Relaxed surfaces of ZnV2O4 (Fd-3m)

Miller indices refer to the conventional cell with roughly a = 8.4 Å. A slab's termination, or an adsorbate's site, needn't be the most stable one. Unless it was free, the lattice is the bulk crystal's, which may come from another functional.

A (100) slab with O added as an adsorbate (O33V16Zn8, net moment 2.8 μB), relaxed in RPBE with the first 29 atoms held:
57
Lattice="8.5831 0 0 0 8.5831 0 0 0 22.903" pbc="T T F"
Zn 5.365 7.509 6.622
O 6.644 0.15 7.023
O 4.521 2.238 6.98
O 6.208 4.2 6.981
O 4.085 6.287 7.022
O 0.159 6.563 7
O 1.987 8.458 7.001
O 8.383 2.021 7.184
V 6.493 2.307 7.234
V 4.236 4.131 7.233
O 2.346 4.416 7.184
V 2.05 6.478 7.261
V 0.096 8.543 7.261
Zn 3.215 1.099 7.961
Zn 7.515 5.339 7.961
V 8.576 2.214 9.128
V 2.153 4.224 9.128
O 8.503 0.133 9.164
O 6.534 2.029 9.152
O 2.058 2.214 9.195
O 0.087 4.224 9.195
O 4.195 4.409 9.151
O 2.226 6.304 9.164
V 4.262 6.469 9.184
O 6.325 6.522 9.191
O 4.404 8.498 9.191
V 6.467 8.552 9.184
Zn 5.364 3.219 10.187
Zn 1.073 7.51 10.216
O 2.268 0.126 11.182
O 4.192 2.019 11.22
V 2.164 2.105 11.192
O 0.102 2.213 11.197
O 2.02 4.159 11.224
V 8.547 4.244 11.224
O 6.511 4.418 11.236
O 8.489 6.306 11.243
O 4.362 6.503 11.2
O 6.29 8.501 11.204
V 6.444 6.497 11.263
V 4.205 8.51 11.28
Zn 7.469 1.053 12.4
Zn 3.219 5.377 12.428
O 4.04 0.067 13.14
V 4.359 2.124 13.111
V 6.33 4.243 13.142
V 8.56 6.62 13.149
O 6.672 6.275 13.218
O 2.323 1.927 13.355
O 6.241 2.254 13.369
O 4.448 4.131 13.365
O 8.382 4.399 13.364
O 1.887 6.491 13.37
O 0.141 8.472 13.382
Zn 1.079 3.184 13.779
V 2.118 8.413 13.763
O 2.219 8.507 15.353
